Relaxed point defects in TaFeIr2 (P4/mmm)

Each is one defect in a periodic cell, named by the atoms that it adds and removes. Nearby atoms may have rearranged, and its site needn't be the most stable one. Unless it was free, the lattice is the bulk crystal's, which may come from another functional.

One Fe vacancy (Fe15Ir32Ta16, net moment 2.3 μB), relaxed in r2SCAN:
63
Lattice="-7.9104 0 7.373 0 7.9104 7.373 -15.8209 15.8209 14.746" pbc="T T T"
Fe -1.978 1.978 3.686
Ta -0.014 3.97 3.707
Ir -3.965 1.978 5.495
Ir -3.954 5.919 5.546
Ta -7.826 0.084 7.373
Ta -7.826 3.871 7.373
Ta -4.039 3.871 7.373
Fe -5.933 5.905 7.373
Fe -1.978 5.933 7.373
Ta -3.948 7.903 7.373
Ir -7.912 5.919 9.2
Ir -3.954 5.919 9.2
Ir -5.933 7.908 9.21
Ir -1.964 7.909 9.2
Ta -7.925 7.896 11.039
Fe -5.933 9.888 11.033
Fe -9.888 5.933 11.059
Fe -5.933 5.933 11.059
Ta -11.851 7.896 11.08
Fe -9.888 9.888 11.059
Ta -11.851 11.88 11.08
Ir -13.843 7.908 12.909
Ir -9.875 7.909 12.919
Ir -5.933 7.92 12.868
Ir -11.863 9.888 12.909
Ir -7.901 9.888 12.868
Ir -13.843 11.869 12.909
Ir -9.875 11.867 12.919
Ir -5.933 11.856 12.868
Ir -7.912 13.83 12.919
Ir -11.864 13.857 12.919
Fe -13.843 9.888 14.746
Fe -9.86 9.888 14.746
Ta -11.859 11.873 14.746
Fe -9.888 13.843 14.746
Fe -13.843 13.871 14.746
Ta -7.918 15.814 14.746
Ir -15.824 9.888 16.583
Ir -11.863 9.888 16.583
Ir -13.843 11.869 16.583
Ir -9.875 11.867 16.573
Ir -15.822 13.857 16.573
Ir -11.864 13.857 16.573
Ir -13.843 15.831 16.624
Ir -9.902 15.819 16.573
Ir -15.811 17.799 16.624
Ir -11.876 17.799 16.624
Ta -15.835 11.88 18.412
Ta -11.851 11.88 18.412
Fe -17.799 13.843 18.432
Fe -13.843 13.843 18.432
Ta -15.835 15.807 18.453
Fe -13.843 17.799 18.459
Ir -17.812 15.819 20.292
Ir -15.824 17.799 20.282
Ir -17.812 19.778 20.292
Ir -15.822 21.767 20.292
Ta -19.86 15.905 22.119
Fe -17.826 17.799 22.119
Ta -15.828 19.783 22.119
Ir -17.812 19.778 23.946
Ir -21.754 19.766 23.997
Ta -19.762 23.717 25.785
